Relaxed structures: amorphous SiO2/HfO2 with an oxide layer of 50% Te and 50% V

Each slab has the added oxide between SiO2 below and HfO2 above. Learned potentials melted, quenched and relaxed it. DFT then relaxed only its middle, for up to 12 steps.

A slab (Hf24O114Si24Te4V4), relaxed in r2SCAN:
170
Lattice="10.5 0 0 0 10.5 0 0 0 30" pbc="T T F"
O 9.397 2.346 5.192
O 0.727 4.237 5.226
O 8.346 4.826 5.199
Si 9.644 3.925 5.594
O 1.41 1.772 5.662
O 10.32 10.194 5.683
O 6.551 6.678 5.806
O 3.377 3.662 5.87
Si 10.37 1.303 5.978
Si 1.814 3.294 6.072
O 2.364 9.515 6.187
Si 7.235 5.285 6.316
O 4.699 8.564 6.411
O 6.019 4.172 6.461
Si 0.819 9.331 6.638
O 4.219 6.012 6.731
Si 5.361 7.169 6.798
Si 4.443 4.417 6.853
O 0.429 7.787 6.966
O 9.6 4.135 7.181
Si 3.451 9.07 7.315
O 9.992 1.498 7.56
O 1.483 3.366 7.67
O 7.773 5.666 7.825
O 0.869 9.965 8.138
O 2.749 7.837 8.153
Si 0.24 4.218 8.3
Si 1.226 7.245 8.315
O 5.928 7.349 8.326
O 4.053 10.207 8.318
O 4.112 3.984 8.378
O 0.948 5.666 8.411
Si 10.428 0.563 8.813
Si 7.171 6.587 9.018
O 5.365 1.821 9.125
Si 5.12 0.235 9.397
O 6.578 10.087 9.383
Si 4.119 2.788 9.48
O 9.135 10.317 9.455
O 2.893 1.697 9.724
O 8.386 7.439 9.71
O 10.203 3.847 9.761
O 0.859 7.671 9.813
O 0.446 1.463 10.057
O 6.391 5.854 10.223
Si 7.814 10.438 10.376
O 1.757 9.848 10.789
O 4.38 10.437 10.834
Si 2.848 0.542 10.914
Si 0.256 2.838 10.912
O 4.244 3.428 10.947
O 7.625 1.367 11.098
Si 1.107 8.417 11.207
Si 8.613 7.868 11.293
O 7.752 4.064 11.352
O 7.793 9.263 11.505
O 1.598 3.454 11.552
O 3.01 5.561 11.622
Si 6.965 5.43 11.677
O 10.103 8.275 11.815
Si 8.05 2.636 12.049
Si 3.088 3.944 11.976
O 9.687 2.585 12.1
O 7.982 6.644 12.155
O 2.13 7.807 12.324
O 2.642 1.19 12.38
Te 3.84 6.964 12.518
O 5.724 5.247 12.681
O 7.206 2.644 13.409
O 3.617 3.75 13.457
V 2.511 0.471 14.013
O 3.924 9.716 13.966
O 1.26 9.997 13.97
Hf 5.533 3.607 14.111
O 4.885 1.621 14.237
O 3.711 6.374 14.288
Te 5.638 10.449 14.381
O 6.866 5.13 15.015
O 2.088 1.69 15.141
O 1.29 5.861 15.238
Si 2.778 6.403 15.656
O 2.695 7.997 15.956
Te 9.587 9.165 15.997
O 5.343 3.539 16.159
O 5.441 10.159 16.169
O 9.723 2.065 16.253
O 9.827 7.346 16.333
V 6.505 4.716 16.59
Te 0.007 5.413 16.585
O 7.9 9.195 16.714
Hf 1.124 1.796 16.92
O 3.306 5.585 16.889
O 2.764 10.467 16.945
O 1.231 3.801 17.177
O 7.991 4 17.278
O 0.061 10.188 17.316
V 3.155 8.94 17.363
O 7.502 1.155 17.502
O 5.998 6.02 17.52
V 8.63 2.38 17.565
Hf 6.41 9.889 18.015
O 0.657 6.09 18.208
O 4.712 8.654 18.194
O 2.104 8.471 18.614
Hf 2.545 4.948 18.727
O 1.604 1.275 18.78
O 9.733 2.462 18.848
O 4.976 0.831 18.876
O 7.138 8.297 19.136
O 3.416 3.293 19.175
Hf 5.639 6.877 19.412
O 9.958 8.263 19.402
Hf 0.729 9.953 19.367
O 6.808 2.78 19.528
O 3.602 6.473 19.534
O 7.058 0.126 20.004
Si 6.068 1.417 19.953
Hf 3.202 1.603 20.16
O 1.155 4.739 20.255
Hf 10.387 6.474 20.337
O 6.199 5.36 20.378
O 9.788 0.012 20.502
O 9.144 4.8 20.478
O 2.546 10.088 20.48
Hf 8.413 9.068 20.582
Hf 10.449 3.123 20.779
Hf 3.208 8.214 20.781
Hf 7.394 3.979 20.991
O 5.085 1.766 21.211
O 5.105 7.812 21.164
O 1.633 2.124 21.285
O 8.763 7.249 21.343
O 1.512 7.313 21.261
O 8.693 2.384 21.38
O 3.428 3.427 22.937
O 6.928 3.428 22.938
O 10.422 3.43 22.939
O 3.427 8.678 22.949
O 6.928 8.68 22.951
O 10.42 8.682 22.952
O 3.429 0.9 23.135
O 6.93 0.9 23.138
O 10.429 0.902 23.138
O 3.43 6.153 23.141
O 6.931 6.154 23.143
O 10.43 6.155 23.145
Hf 1.679 2.016 23.42
Hf 5.181 2.015 23.421
Hf 8.679 2.018 23.423
Hf 1.679 7.268 23.434
Hf 5.181 7.267 23.434
Hf 8.679 7.271 23.438
Hf 3.43 4.678 24.523
Hf 6.931 4.677 24.526
Hf 10.43 4.679 24.526
Hf 3.429 9.934 24.53
Hf 6.929 9.933 24.532
Hf 10.428 9.935 24.533
O 1.679 3.385 24.891
O 5.179 3.384 24.892
O 8.678 3.385 24.898
O 1.677 8.639 24.905
O 5.178 8.638 24.906
O 8.677 8.639 24.913
O 1.681 0.581 24.951
O 5.178 0.58 24.952
O 8.68 0.582 24.954
O 1.683 5.825 24.957
O 5.18 5.824 24.956
O 8.681 5.826 24.958

A slab (Hf24O114Si24Te4V4), relaxed in r2SCAN:
170
Lattice="10.5 0 0 0 10.5 0 0 0 30" pbc="T T F"
O 9.19 0.723 5.172
O 6.332 1.3 5.152
O 3.861 0.31 5.315
O 1.359 10.039 5.398
O 3.289 8.157 5.579
O 3.444 5.372 5.731
Si 7.74 1.018 5.926
Si 10.483 0.13 6.043
Si 4.929 1.329 6.005
Si 2.856 9.693 5.961
O 4.402 2.863 6.085
Si 3.821 6.833 6.358
O 5.456 6.79 6.375
O 7.414 4.981 6.644
O 1.947 3.514 6.731
Si 3.469 4.04 6.681
O 8.003 7.577 6.741
O 7.447 10.14 6.708
O 0.426 1.409 6.913
O 7.867 2.301 6.912
O 9.841 3.925 6.879
O 9.927 9.384 6.917
Si 6.879 6.454 7.069
Si 0.567 2.962 7.305
Si 8.284 3.799 7.34
Si 8.409 9.022 7.346
O 5.157 0.792 7.539
O 3.045 9.826 7.591
O 3.082 6.84 7.836
O 3.98 4.497 8.186
O 5.314 8.679 8.359
Si 4.472 10.071 8.364
O 6.716 6.516 8.689
O 0.556 2.949 8.923
O 8.104 3.951 8.932
O 8.279 9.181 8.938
Si 3.099 6.345 9.413
O 3.562 2.391 9.452
Si 5.789 7.617 9.479
Si 4.087 3.882 9.635
O 9.742 0.803 9.799
O 5.636 4.055 9.889
O 1.754 7.024 9.914
O 4.005 10.389 9.877
O 4.478 6.911 10.076
Si 9.368 9.748 10.074
Si 0.324 1.973 10.205
O 0.274 8.98 10.241
Si 7.173 3.769 10.315
O 3.035 4.914 10.301
Si 3.316 1.208 10.512
O 1.708 1.214 10.738
O 6.348 8.499 10.71
O 6.89 2.295 11.117
Si 1.167 7.928 11.08
O 10.226 2.904 11.384
O 7.527 4.862 11.439
O 8.714 9.528 11.55
O 4.246 1.564 11.775
O 2.429 8.559 11.934
O 0.298 7.032 12.092
Si 5.648 2.278 12.225
Te 7.088 9.014 12.378
O 5.297 3.787 12.594
O 7.319 7.245 12.797
Hf 6.327 5.436 12.939
O 4.496 6.65 13.192
V 3.63 8.201 13.212
Te 0.323 3.295 13.25
O 4.772 9.467 13.393
O 9.888 4.984 13.467
O 6.002 1.383 13.577
Si 0.289 6.385 13.581
O 9.463 2.16 13.826
O 1.706 5.822 14.107
O 3.364 0.902 14.485
O 10.222 7.574 14.531
O 2.878 8.11 14.649
V 4.883 0.547 14.688
O 7.001 5.001 14.699
O 4.353 4.231 15.042
O 7.884 8.654 14.992
Hf 3.432 5.933 15.178
O 0.72 3.067 15.402
Si 9.472 8.717 15.422
O 9.979 10.241 15.424
Hf 9.576 1.728 15.835
O 5.507 9.729 15.886
O 4.977 6.943 16.035
O 8.646 3.527 16.189
Si 7.48 4.59 16.174
O 5.134 1.53 16.286
Hf 6.579 7.935 16.334
O 7.752 0.905 16.727
Hf 4.34 3.375 16.819
O 7.858 6.134 16.804
O 2.747 5.102 16.868
O 9.496 8.117 16.951
Hf 1.043 3.956 17.14
O 6.356 4.01 17.232
V 6.334 0.278 17.289
O 10.388 5.584 17.419
Si 9.249 6.667 17.637
O 10.448 2.154 17.654
O 2.632 2.706 17.661
O 6.684 9.146 17.909
Te 3.539 8.351 18.62
O 5.945 0.989 18.841
O 4.703 3.22 18.898
O 8.73 6.923 19.124
O 4.782 7.031 19.069
O 1.927 7.511 19.153
O 8.523 2.193 19.31
Hf 6.688 3.125 19.304
O 0.893 3.807 19.413
V 0.075 2.264 19.503
O 1.426 1.343 19.648
Hf 2.92 2.986 19.753
O 3.954 9.583 19.965
O 9.282 9.782 20.08
O 6.476 4.739 20.297
O 3.257 4.837 20.549
Hf 8.544 8.08 20.695
Hf 5.156 6.066 20.83
Te 1.637 6.274 20.77
Hf 5.179 0.407 20.892
Hf 8.378 0.815 20.857
O 6.6 2.02 21.148
O 6.877 9.893 21.068
O 3.657 1.861 21.174
O 10.056 2.044 21.232
O 6.7 7.28 21.312
O 10.378 7.432 21.337
O 3.194 7.229 21.356
O 1.535 0.774 22.95
O 5.031 0.775 22.952
O 8.534 0.775 22.951
O 1.535 6.025 22.955
O 5.032 6.024 22.956
O 8.531 6.026 22.955
O 1.532 3.296 23.143
O 5.033 3.297 23.148
O 8.533 3.297 23.146
O 1.532 8.546 23.146
O 5.036 8.549 23.145
O 8.532 8.546 23.149
Hf 3.282 2.179 23.436
Hf 6.782 2.18 23.436
Hf 10.283 2.179 23.436
Hf 3.284 7.429 23.439
Hf 6.781 7.428 23.441
Hf 10.283 7.429 23.44
Hf 1.533 4.762 24.534
Hf 5.032 4.763 24.537
Hf 8.533 4.763 24.535
Hf 1.533 10.014 24.532
Hf 5.034 10.014 24.533
Hf 8.533 10.012 24.534
O 3.281 0.803 24.908
O 6.784 0.797 24.903
O 10.283 0.799 24.904
O 6.78 6.048 24.911
O 10.283 6.05 24.909
O 3.283 6.053 24.911
O 3.28 3.611 24.962
O 6.784 3.607 24.965
O 10.283 3.609 24.963
O 3.284 8.863 24.961
O 6.782 8.857 24.97
O 10.284 8.859 24.966

A slab (Hf24O114Si24Te4V4), relaxed in r2SCAN:
170
Lattice="10.5 0 0 0 10.5 0 0 0 30" pbc="T T F"
O 3.067 4.83 5.284
O 5.625 4.54 5.404
O 4.667 7.1 5.353
O 2.52 8.545 5.479
O 5.421 1.825 5.665
O 1.335 2.779 5.694
O 0.708 10.421 5.737
Si 4.436 5.567 5.798
O 0.04 7.7 5.814
O 4.965 9.688 5.797
O 9.241 5.176 5.925
Si 4.02 8.399 6.089
O 3.071 0.876 6.186
O 7.597 3.036 6.163
Si 1.106 8.886 6.197
Si 1.522 1.25 6.3
Si 5.995 3.208 6.269
Si 2.011 4.146 6.326
Si 4.64 0.647 6.431
Si 10.241 6.297 6.592
O 1.077 5.396 6.78
Si 8.636 4.002 6.894
O 4.352 5.691 7.419
O 9.753 3.099 7.635
O 2.792 3.655 7.679
O 3.855 8.33 7.718
O 1.115 1.322 7.845
O 5.402 3.393 7.793
O 1.316 8.785 7.823
O 5.012 0.699 8.015
O 9.558 6.74 8.011
O 7.817 4.798 8.05
Si 4.153 4.334 8.278
Si 10.461 2.067 8.653
Si 2.661 8.774 8.741
Si 8.626 5.834 8.98
O 9.296 1.223 9.43
O 3.08 10.178 9.422
Si 4.553 0.368 9.549
O 0.745 2.896 9.824
O 4.086 4.511 9.841
O 7.543 6.691 9.784
O 9.602 5.086 10.009
O 2.531 7.71 9.958
O 5.687 9.866 10.159
O 4.348 1.522 10.7
Si 8.884 1.25 11.031
Si 4.388 4.944 11.347
Si 7.163 6.479 11.329
Si 0.737 2.777 11.436
O 8.45 10.196 11.403
O 5.818 5.648 11.486
Si 3.03 7.568 11.498
O 7.831 2.288 11.613
Si 9.834 5.413 11.567
Si 5.761 9.154 11.614
O 0.097 6.819 11.735
O 10.299 1.532 11.835
O 3.249 5.986 11.809
O 6.924 7.995 11.83
O 4.401 8.341 11.77
O 2.21 2.487 11.961
Si 3.775 2.185 12.082
O 0.157 4.151 12.144
O 8.33 5.724 12.17
O 4.454 3.65 12.292
O 2.049 8.219 12.576
O 6.138 10.121 12.836
Si 0.539 7.831 12.933
O 10.244 9.23 12.975
Te 8.364 9.59 13.201
O 3.887 1.331 13.482
O 6.239 2.17 13.856
Te 8.092 2.646 13.908
O 8.528 0.722 14.095
O 0.35 7.059 14.317
O 7.011 4.519 14.565
Te 5.267 0.769 14.685
Te 5.464 5.638 14.691
O 3.719 7.009 14.804
O 3.192 9.62 15.092
O 4.318 4.286 15.49
O 8.03 2.617 15.852
O 1.738 5.008 15.874
V 3.531 8.265 15.885
O 10.262 10.423 15.962
O 9.308 5.117 16.051
Hf 0.232 6.383 16.116
O 5.165 1.709 16.41
O 6.142 5.946 16.408
O 5.282 8.525 16.399
V 3.025 4.393 16.684
Hf 7.591 4.399 16.651
O 2.053 7.697 16.806
O 9.51 7.869 16.834
O 2.561 2.857 17.102
V 9.986 9.628 17.301
Si 5.644 8.539 17.968
O 8.54 9.88 18.099
O 3.25 5.427 18.166
O 8.129 1.802 18.323
Hf 5.454 1.711 18.393
O 8.129 5.537 18.368
O 5.923 10.106 18.425
O 6.518 3.583 18.502
O 0.408 6.048 18.469
O 0.343 0.625 18.6
O 3.608 0.626 18.621
O 6.99 7.902 18.636
O 0.254 3.106 18.653
O 4.162 8.173 18.656
O 0.406 8.529 18.693
Hf 9 7.349 18.84
Hf 2.15 7.354 18.827
Hf 2.153 2.043 19.01
V 9.424 1.98 19.238
O 4.1 2.97 19.281
Hf 0.269 4.689 20.035
Hf 7.341 4.717 19.99
Hf 3.738 4.725 20.119
Hf 7.243 9.758 20.133
Hf 4.055 9.824 20.158
Hf 0.412 9.858 20.23
O 8.986 3.419 20.288
O 2.246 8.811 20.275
O 1.977 3.592 20.365
O 9.027 8.705 20.412
O 5.741 0.934 20.486
O 5.559 5.571 20.483
O 2.13 6.093 20.506
O 1.966 0.83 20.645
O 9.165 0.783 20.568
O 9.118 6.026 20.564
O 5.661 8.797 20.741
O 0.351 4.909 22.239
O 3.849 4.907 22.241
O 7.348 4.908 22.239
O 0.35 10.159 22.238
O 3.849 10.157 22.239
O 7.35 10.158 22.236
O 0.351 2.186 22.432
O 3.851 2.185 22.433
O 7.35 2.185 22.432
O 0.351 7.435 22.433
O 3.85 7.434 22.436
O 7.351 7.434 22.432
Hf 2.1 1.072 22.723
Hf 5.6 1.072 22.721
Hf 9.101 1.072 22.721
Hf 2.099 6.321 22.725
Hf 5.6 6.321 22.724
Hf 9.101 6.321 22.723
Hf 0.351 3.657 23.822
Hf 3.851 3.656 23.823
Hf 7.351 3.657 23.823
Hf 0.351 8.908 23.823
Hf 3.852 8.907 23.823
Hf 7.351 8.907 23.82
O 2.101 2.51 24.247
O 5.601 2.511 24.247
O 9.1 2.51 24.246
O 2.098 4.952 24.199
O 5.6 4.953 24.198
O 9.1 4.95 24.195
O 2.1 7.761 24.248
O 5.602 7.762 24.246
O 9.101 7.76 24.247
O 2.098 10.202 24.196
O 5.601 10.203 24.195
O 9.099 10.201 24.193

A slab (Hf24O114Si24Te4V4), relaxed in r2SCAN:
170
Lattice="10.5 0 0 0 10.5 0 0 0 30" pbc="T T F"
O 4.816 9.271 5.192
O 5.303 1.534 5.318
O 2.946 6.941 5.415
O 7.318 10.379 5.403
O 1.127 8.597 5.506
O 5.71 4.229 5.619
Si 5.718 0.02 5.766
O 1.994 0.681 5.835
O 5.503 6.865 5.9
Si 4.252 7.87 5.908
O 0.053 6.23 5.982
O 7.854 5.862 6.118
Si 1.434 7.113 6.101
O 9.991 10.393 6.109
Si 5.011 2.874 6.2
O 3.381 3.003 6.166
O 0.699 2.908 6.276
Si 1.025 9.971 6.335
Si 8.499 0.38 6.415
O 8.59 2.023 6.393
Si 6.28 5.552 6.407
Si 2.096 2.129 6.591
Si 9.253 5.872 6.95
Si 9.8 2.844 7.123
O 5.594 0.103 7.389
O 3.852 8.416 7.375
O 9.397 4.352 7.489
O 5.571 2.79 7.745
O 1.685 7.072 7.721
O 1.512 9.627 7.865
O 8.112 10.235 7.858
O 6.005 5.307 8.008
O 2.183 1.842 8.196
O 9.069 6.907 8.214
Si 2.499 8.381 8.256
O 10.091 1.973 8.459
Si 6.66 10.375 8.571
Si 5.738 3.947 8.884
Si 0.984 1.74 9.298
O 6.245 8.995 9.275
O 6.714 1.003 9.717
O 4.381 4.063 9.75
Si 9.084 7.288 9.79
O 2.904 8.273 9.808
O 6.99 3.765 9.895
O 9.786 8.75 9.9
O 0.901 0.348 10.145
O 1.185 2.923 10.369
O 9.884 6.112 10.565
O 7.675 7.422 10.645
Si 6.5 8.55 10.798
Si 10.182 10.032 10.808
O 9.025 0.644 11.007
Si 7.421 0.812 11.167
O 3.541 6.071 11.17
Si 3.562 7.677 11.167
Si 4.175 4.598 11.271
O 5.125 8.02 11.411
Si 7.017 3.728 11.529
O 6.976 9.826 11.716
Si 1.506 3.274 11.909
O 7.111 2.16 12.002
O 5.622 4.433 12.006
Si 9.694 5.37 12
O 4.021 0.746 12.145
O 3.061 3.744 12.065
O 8.32 4.522 12.052
O 0.492 4.47 12.293
O 0.029 9.379 12.285
O 2.659 8.245 12.369
O 1.472 1.965 12.88
O 9.613 6.579 13.114
Te 3.206 1.342 13.613
Te 9.758 8.368 13.723
Si 2.443 8.611 13.916
O 2.405 10.189 14.235
O 0.962 8.048 14.419
O 10.059 3.551 14.731
O 3.551 7.775 14.751
O 5.615 4.76 15.052
O 5.359 9.697 15.797
O 5.789 2.118 15.933
O 9.227 9.299 15.946
O 1.308 1.81 16.149
V 10.304 2.818 16.11
Te 4.822 7.959 16.166
O 9.072 1.472 16.413
V 5.661 3.84 16.357
V 9.095 10.426 17.137
O 3.468 0.682 17.161
O 4.172 4.054 17.227
O 7.205 4.181 17.231
Hf 5.553 0.703 17.268
O 0.094 3.944 17.315
O 3.62 8.425 17.459
V 1.872 0.935 17.584
O 7.354 10.177 17.573
O 0.451 10.257 17.581
O 1.842 2.252 18.741
O 5.447 2.231 18.8
O 9.062 2.553 19.117
Te 7.466 3.84 19.169
O 9.053 5.088 19.205
O 5.649 7.791 19.196
O 9.07 7.886 19.183
O 5.406 10.248 19.191
O 9.123 10.356 19.2
Hf 3.917 3.839 19.271
O 2.084 4.835 19.272
O 5.496 5.049 19.276
O 1.972 7.761 19.297
O 2.179 10.293 19.257
Hf 0.277 3.798 19.421
Hf 3.792 8.826 19.524
Hf 7.312 8.973 19.541
Hf 0.328 8.945 19.602
Hf 5.507 1.159 20.694
Hf 9.01 1.216 20.734
O 3.74 2.303 20.707
Hf 2.059 6.303 20.749
Hf 2.081 1.124 20.788
O 0.368 2.288 20.848
Hf 5.603 6.365 20.773
Hf 9.031 6.439 20.773
O 7.239 2.178 20.929
O 3.82 7.469 20.986
O 7.335 7.569 21.028
O 0.282 4.994 21.141
O 0.277 7.516 21.064
O 7.295 10.214 21.128
O 3.808 4.975 21.175
O 7.343 5.073 21.21
O 0.337 10.24 21.178
O 3.8 10.237 21.209
O 2.058 0.891 22.85
O 5.554 0.887 22.851
O 9.058 0.886 22.856
O 2.06 6.141 22.858
O 5.555 6.137 22.86
O 9.055 6.137 22.86
O 9.055 8.861 23.047
O 2.053 3.614 23.052
O 5.554 3.613 23.052
O 9.058 3.61 23.051
O 2.054 8.865 23.055
O 5.556 8.86 23.05
Hf 0.305 4.725 23.345
Hf 3.804 4.727 23.345
Hf 7.307 4.727 23.342
Hf 0.304 9.977 23.337
Hf 3.807 9.975 23.338
Hf 7.305 9.976 23.337
Hf 2.055 2.138 24.437
Hf 5.553 2.14 24.435
Hf 9.056 2.14 24.438
Hf 2.055 7.391 24.442
Hf 5.556 7.389 24.442
Hf 9.056 7.393 24.439
O 0.313 0.845 24.81
O 3.807 0.845 24.809
O 7.298 0.848 24.807
O 0.311 6.097 24.814
O 3.806 6.094 24.819
O 7.307 6.097 24.815
O 0.303 3.285 24.87
O 3.801 3.285 24.866
O 7.307 3.287 24.862
O 0.301 8.538 24.864
O 3.807 8.534 24.863
O 7.306 8.538 24.863

A slab (Hf24O114Si24Te4V4), relaxed in r2SCAN:
170
Lattice="10.5 0 0 0 10.5 0 0 0 30" pbc="T T F"
O 3.696 0.195 5.241
O 1.957 2.213 5.279
O 0.95 10.071 5.328
O 6.264 9.827 5.441
O 7.103 7.134 5.614
O 8.821 9.131 5.624
Si 2.177 0.62 5.701
O 6.562 4.452 5.709
O 9.173 5.46 5.705
O 1.336 4.87 5.795
O 0.394 7.495 5.956
Si 5.102 0.3 6.097
Si 2.313 3.588 6.145
O 3.919 3.954 6.053
Si 7.304 8.705 6.069
Si 10.387 9.056 6.112
O 5.554 1.892 6.217
Si 7.601 5.665 6.151
Si 0.138 5.901 6.306
Si 5.445 3.518 6.511
O 2.238 0.575 7.309
O 4.855 10.169 7.581
O 2.057 3.175 7.692
O 6.982 8.707 7.682
O 10.259 9.547 7.654
O 7.612 5.646 7.774
O 0.058 5.784 7.92
O 5.776 3.847 8.101
Si 1.889 1.726 8.377
Si 5.565 8.991 8.447
O 4.657 7.613 8.487
O 0.335 1.472 8.773
Si 6.919 4.729 8.905
Si 10.296 10.442 8.983
Si 0.434 5.894 9.493
O 2.944 1.513 9.573
O 8.875 0.108 9.729
O 3.618 5.176 9.727
Si 4.606 6.497 9.717
O 7.868 3.839 9.825
O 6.075 5.803 9.836
O 1.526 7.06 9.846
O 5.775 9.537 9.946
O 0.872 9.754 9.974
O 1.101 4.49 10.061
O 9.604 6.308 10.333
Si 2.553 4.578 10.831
O 3.957 7.439 10.907
Si 3.181 1.546 11.165
Si 2.366 7.261 11.249
Si 8.772 0.603 11.281
Si 8.025 3.514 11.415
Si 5.794 10.157 11.43
O 8.964 2.202 11.473
O 3.064 3.164 11.508
O 4.621 0.831 11.56
Si 1.023 9.94 11.573
O 7.248 0.321 11.713
Si 8.934 6.33 11.81
O 7.574 7.216 11.792
O 2.007 0.696 11.899
O 6.483 3.321 12.001
O 2.327 5.768 11.957
O 1.748 8.544 12.053
O 9.995 10.327 12.078
O 8.678 4.765 12.186
O 5.728 9.002 12.564
O 9.882 6.989 12.957
Si 6.782 7.864 13.086
Te 5.884 2.781 13.736
O 6.024 6.671 13.845
O 7.618 2.065 13.914
O 8.007 8.547 13.97
Si 9.483 7.883 14.273
O 0.12 9.024 14.554
O 6.368 4.252 14.734
O 2.196 2.183 14.842
O 9.886 2.352 14.88
O 2.839 10.278 15.072
O 6.295 0.449 15.383
V 0.887 2.992 15.445
Te 8.313 1.156 15.473
O 1.219 4.689 15.483
V 1.634 9.202 15.544
O 9.326 6.949 15.57
O 4.157 5.671 15.702
Te 6.005 5.928 15.738
O 2.382 7.732 15.752
O 5.511 8.322 15.915
V 5.781 9.783 16.573
Hf 2.816 1.155 16.719
O 4.239 2.434 16.712
Hf 2.401 5.854 16.66
O 7.814 2.305 16.775
O 8.171 5.08 16.771
O 1.04 2.358 17.049
O 1.302 9.954 17.039
V 9.5 6.159 17.199
O 0.669 6.586 17.353
O 5.843 4.644 17.516
O 7.151 9.661 17.587
O 4.275 10.088 17.554
O 2.586 4.475 18.112
O 9.935 4.602 18.248
Hf 7.899 3.752 18.3
O 8.932 7.335 18.308
Hf 4.507 3.531 18.378
O 2.889 7.157 18.701
O 2.709 1.909 18.82
O 6.152 2.466 18.974
Hf 0.853 3.314 19.034
O 5.962 7.689 19.011
O 9.456 2.325 19.051
Te 0.806 8.442 19.198
Hf 4.187 8.659 19.244
Hf 7.808 8.66 19.328
O 2.234 9.627 19.73
O 7.384 4.926 19.826
O 9.862 9.598 19.814
O 4.447 4.998 20.094
O 7.561 10.446 20.187
O 4.603 10.326 20.315
Hf 9.348 1.046 20.538
O 1.369 4.523 20.475
Hf 2.69 5.956 20.474
Hf 6.12 6.187 20.519
Hf 2.797 0.951 20.561
Hf 6.081 1.294 20.561
O 0.851 1.806 20.779
O 1.069 7.467 20.809
O 4.278 2.269 21.03
O 4.24 7.514 20.988
O 7.619 7.608 20.989
O 7.824 2.256 21.109
O 2.567 1.04 22.654
O 6.071 1.041 22.654
O 9.57 1.04 22.655
O 2.574 6.291 22.654
O 6.076 6.291 22.651
O 9.571 6.29 22.653
O 2.574 8.819 22.849
O 6.073 8.818 22.846
O 9.574 8.818 22.849
O 2.575 3.568 22.855
O 6.077 3.569 22.852
O 9.574 3.568 22.853
Hf 0.823 2.456 23.14
Hf 4.326 2.458 23.139
Hf 7.824 2.456 23.141
Hf 0.824 7.707 23.136
Hf 4.323 7.707 23.134
Hf 7.823 7.706 23.134
Hf 2.575 5.042 24.241
Hf 6.077 5.046 24.239
Hf 9.574 5.042 24.241
Hf 2.572 10.294 24.239
Hf 6.072 10.291 24.238
Hf 9.572 10.293 24.239
O 0.821 1.088 24.613
O 4.321 1.089 24.611
O 7.822 1.089 24.615
O 0.825 6.338 24.609
O 4.326 6.339 24.608
O 7.824 6.342 24.612
O 0.823 3.896 24.668
O 4.327 3.898 24.665
O 7.825 3.899 24.665
O 0.823 9.147 24.661
O 4.324 9.147 24.662
O 7.821 9.148 24.658
